Relaxed structures: P63/mmc Ti2AlN(0001) on Fm-3m TbAs(100)

15 cells of Ti2AlN(0001) on 7 of TbAs(100), with [1-210] along [01-3]; the film is strained by +3.6% and −0.3% in the plane and −0.8% along its normal. The learned potential PET-MAD placed the film on the substrate, for up to three pairs of terminations. DFT then relaxed up to 6 Å on each side of the interface, with the rest of the substrate held and the rest of the film rigid, and the same atoms of each slab alone.

The interface (30 Al, 28 As, 30 N, 28 Tb and 60 Ti atoms), relaxed in r2SCAN+rVV10:
176
Lattice="4.1182 8.2364 0 -12.3546 4.1182 0 0 0 35.84" pbc="T T F"
As -0.001 0.005 6.667
As -8.237 4.123 6.667
As -4.119 4.123 6.667
As -0.001 4.123 6.667
As -8.237 8.241 6.667
As -4.119 8.241 6.667
As -0.001 8.241 6.667
Tb -6.18 2.065 6.807
Tb -2.062 2.065 6.807
Tb -10.298 6.183 6.807
Tb -6.18 6.183 6.807
Tb -2.062 6.183 6.807
Tb 2.056 6.183 6.807
Tb -6.18 10.301 6.807
Tb 0 0.003 9.6
As -6.18 2.062 9.63
As -2.062 2.062 9.63
Tb -8.237 4.122 9.6
Tb -4.119 4.122 9.6
Tb 0 4.122 9.6
As -10.298 6.181 9.63
As -6.18 6.181 9.63
As -2.062 6.181 9.63
As 2.056 6.181 9.63
Tb -8.237 8.24 9.6
Tb -4.119 8.24 9.6
Tb 0 8.24 9.6
As -6.18 10.299 9.63
Tb -6.165 2.09 12.524
Tb -2.049 2.065 12.482
As -8.274 4.101 12.504
As -4.075 4.133 12.491
As 0.004 4.119 12.452
Tb -10.316 6.152 12.465
Tb -6.173 6.178 12.511
Tb -2.034 6.21 12.495
Tb 2.052 6.18 12.52
As -8.265 8.222 12.49
As -4.089 8.256 12.5
As 0.01 8.272 12.5
Tb -6.185 10.264 12.476
As -8.233 12.333 12.495
Tb -0.004 4.153 15.196
Tb -8.298 4.179 15.302
Tb -4.013 4.26 15.283
As -6.173 6.169 15.314
Tb -8.348 8.062 15.273
Tb -4.046 8.181 15.299
Tb 0.036 8.417 15.301
Tb -8.234 12.169 15.281
As -1.903 6.228 15.742
As -6.15 2.258 15.831
As 1.947 6.136 15.757
As -10.481 6.17 15.834
As -1.872 2.093 15.88
As -6.239 10.015 15.945
Ti 0.122 1.559 17.938
Ti -6.166 6.162 17.87
Ti -0.104 6.662 17.935
Ti -1.568 3.976 17.963
Ti 1.58 4.249 17.956
Ti -3.213 6.411 18.032
Ti -2.9 1.205 18.09
Ti -7.523 3.392 18.134
Ti -9.131 5.909 18.05
Ti 2.897 7.005 18.056
Ti -7.763 8.696 18.135
Ti -4.823 8.928 18.133
Ti -1.799 9.147 18.088
Ti -6.428 11.454 18.072
Ti -4.587 3.638 18.156
N -1.32 0.51 19.149
N 0.054 3.263 19.121
N -10.649 4.938 19.144
N -1.606 5.695 19.12
N 1.429 5.965 19.144
N -6.003 2.627 19.247
N -2.979 2.948 19.18
N -7.612 5.157 19.18
N -4.633 5.413 19.176
N -9.256 7.648 19.176
N -6.25 7.898 19.172
N -3.25 8.151 19.206
N -0.234 8.406 19.2
N -7.896 10.427 19.188
N -4.887 10.678 19.208
Ti -1.402 2.234 20.306
Ti -9.104 4.179 20.344
Ti -6.079 4.433 20.334
Ti -3.043 4.689 20.318
Ti -0.037 4.971 20.26
Ti -10.741 6.645 20.289
Ti -7.699 6.896 20.309
Ti -4.717 7.147 20.311
Ti -1.682 7.412 20.31
Ti 1.331 7.696 20.314
Ti -9.374 9.374 20.325
Ti -7.998 12.159 20.314
Ti -4.432 1.923 20.355
Ti -6.351 9.675 20.359
Ti -3.342 9.9 20.364
Al -2.846 1.229 22.543
Al 0.174 1.504 22.543
Al -7.514 3.426 22.543
Al -4.494 3.7 22.543
Al -1.474 3.975 22.543
Al 1.546 4.249 22.543
Al -9.161 5.897 22.543
Al -6.141 6.171 22.543
Al -3.121 6.446 22.543
Al -0.101 6.72 22.543
Al 2.919 6.995 22.543
Al -7.788 8.642 22.543
Al -4.768 8.917 22.543
Al -1.748 9.191 22.543
Al -6.415 11.387 22.543
Ti -4.417 1.958 24.736
Ti -1.397 2.232 24.736
Ti -9.084 4.154 24.736
Ti -6.064 4.429 24.736
Ti -3.044 4.703 24.736
Ti -0.024 4.978 24.736
Ti -10.731 6.625 24.736
Ti -7.711 6.9 24.736
Ti -4.691 7.174 24.736
Ti -1.671 7.449 24.736
Ti 1.349 7.723 24.736
Ti -9.358 9.371 24.736
Ti -6.338 9.645 24.736
Ti -3.318 9.92 24.736
Ti -7.986 12.116 24.736
N -1.308 0.494 25.875
N -5.976 2.691 25.875
N -2.956 2.965 25.875
N 0.064 3.24 25.875
N -10.643 4.887 25.875
N -7.623 5.162 25.875
N -4.603 5.436 25.875
N -1.583 5.711 25.875
N 1.437 5.985 25.875
N -9.27 7.633 25.875
N -6.25 7.907 25.875
N -3.23 8.182 25.875
N -0.21 8.456 25.875
N -7.897 10.378 25.875
N -4.878 10.652 25.875
Ti -2.866 1.224 27.032
Ti 0.154 1.499 27.032
Ti -7.534 3.421 27.032
Ti -4.514 3.695 27.032
Ti -1.494 3.97 27.032
Ti 1.527 4.244 27.032
Ti -9.181 5.891 27.032
Ti -6.161 6.166 27.032
Ti -3.141 6.44 27.032
Ti -0.121 6.715 27.032
Ti 2.899 6.99 27.032
Ti -7.808 8.637 27.032
Ti -4.788 8.911 27.032
Ti -1.768 9.186 27.032
Ti -6.435 11.382 27.032
Al -4.442 1.947 29.247
Al -1.422 2.221 29.247
Al -9.109 4.143 29.247
Al -6.089 4.418 29.247
Al -3.069 4.692 29.247
Al -0.049 4.967 29.247
Al -10.756 6.614 29.247
Al -7.736 6.888 29.247
Al -4.716 7.163 29.247
Al -1.696 7.438 29.247
Al 1.324 7.712 29.247
Al -9.384 9.359 29.247
Al -6.364 9.634 29.247
Al -3.344 9.909 29.247
Al -8.011 12.105 29.247

The strained slab of P63/mmc Ti2AlN(0001) alone (30 Al, 30 N and 60 Ti atoms), relaxed in r2SCAN+rVV10:
120
Lattice="4.1182 8.2364 0 -12.3546 4.1182 0 0 0 25.6" pbc="T T F"
Ti -2.879 1.218 7.2
Ti 0.141 1.493 7.2
Ti -7.546 3.414 7.2
Ti -4.526 3.689 7.2
Ti -1.506 3.964 7.2
Ti 1.514 4.238 7.2
Ti -9.193 5.886 7.2
Ti -6.174 6.16 7.2
Ti -3.154 6.434 7.2
Ti -0.133 6.709 7.2
Ti 2.887 6.984 7.2
Ti -7.821 8.631 7.2
Ti -4.8 8.906 7.2
Ti -1.78 9.18 7.2
Ti -6.448 11.377 7.2
N -1.321 0.485 8.31
N -5.989 2.681 8.31
N -2.969 2.956 8.31
N 0.051 3.23 8.31
N -10.656 4.878 8.31
N -7.636 5.152 8.31
N -4.616 5.427 8.31
N -1.596 5.701 8.31
N 1.424 5.976 8.31
N -9.283 7.623 8.31
N -6.264 7.898 8.31
N -3.243 8.172 8.31
N -0.223 8.447 8.31
N -7.911 10.369 8.31
N -4.891 10.643 8.31
Ti -4.435 1.948 9.46
Ti -1.415 2.223 9.46
Ti -9.102 4.145 9.46
Ti -6.082 4.419 9.46
Ti -3.062 4.694 9.46
Ti -0.042 4.968 9.46
Ti -10.749 6.616 9.46
Ti -7.729 6.89 9.46
Ti -4.709 7.165 9.46
Ti -1.689 7.439 9.46
Ti 1.331 7.714 9.46
Ti -9.377 9.361 9.46
Ti -6.357 9.636 9.46
Ti -3.337 9.91 9.46
Ti -8.004 12.107 9.46
Al -2.854 1.223 11.683
Al 0.166 1.497 11.683
Al -7.521 3.419 11.683
Al -4.501 3.693 11.683
Al -1.481 3.968 11.683
Al 1.539 4.243 11.683
Al -9.168 5.89 11.683
Al -6.148 6.165 11.683
Al -3.128 6.439 11.683
Al -0.108 6.713 11.683
Al 2.912 6.988 11.683
Al -7.796 8.635 11.683
Al -4.776 8.91 11.683
Al -1.756 9.184 11.683
Al -6.423 11.381 11.683
Ti -4.424 1.951 13.876
Ti -1.404 2.226 13.876
Ti -9.091 4.148 13.876
Ti -6.071 4.422 13.876
Ti -3.051 4.697 13.876
Ti -0.031 4.971 13.876
Ti -10.739 6.619 13.876
Ti -7.718 6.893 13.876
Ti -4.698 7.168 13.876
Ti -1.678 7.442 13.876
Ti 1.342 7.717 13.876
Ti -9.366 9.364 13.876
Ti -6.346 9.639 13.876
Ti -3.326 9.913 13.876
Ti -7.993 12.109 13.876
N -1.316 0.488 15.015
N -5.983 2.684 15.015
N -2.963 2.958 15.015
N 0.057 3.233 15.015
N -10.65 4.88 15.015
N -7.63 5.155 15.015
N -4.61 5.429 15.015
N -1.59 5.704 15.015
N 1.43 5.978 15.015
N -9.278 7.626 15.015
N -6.258 7.9 15.015
N -3.238 8.175 15.015
N -0.218 8.449 15.015
N -7.905 10.371 15.015
N -4.885 10.646 15.015
Ti -2.874 1.218 16.171
Ti 0.146 1.492 16.171
Ti -7.541 3.414 16.171
Ti -4.521 3.688 16.171
Ti -1.501 3.963 16.171
Ti 1.519 4.237 16.171
Ti -9.188 5.885 16.171
Ti -6.168 6.159 16.171
Ti -3.148 6.434 16.171
Ti -0.128 6.708 16.171
Ti 2.892 6.983 16.171
Ti -7.816 8.63 16.171
Ti -4.796 8.905 16.171
Ti -1.775 9.179 16.171
Ti -6.443 11.376 16.171
Al -4.449 1.94 18.386
Al -1.429 2.215 18.386
Al -9.117 4.136 18.386
Al -6.096 4.411 18.386
Al -3.077 4.685 18.386
Al -0.056 4.96 18.386
Al -10.764 6.607 18.386
Al -7.744 6.882 18.386
Al -4.724 7.156 18.386
Al -1.704 7.431 18.386
Al 1.316 7.705 18.386
Al -9.391 9.353 18.386
Al -6.371 9.627 18.386
Al -3.351 9.902 18.386
Al -8.018 12.098 18.386
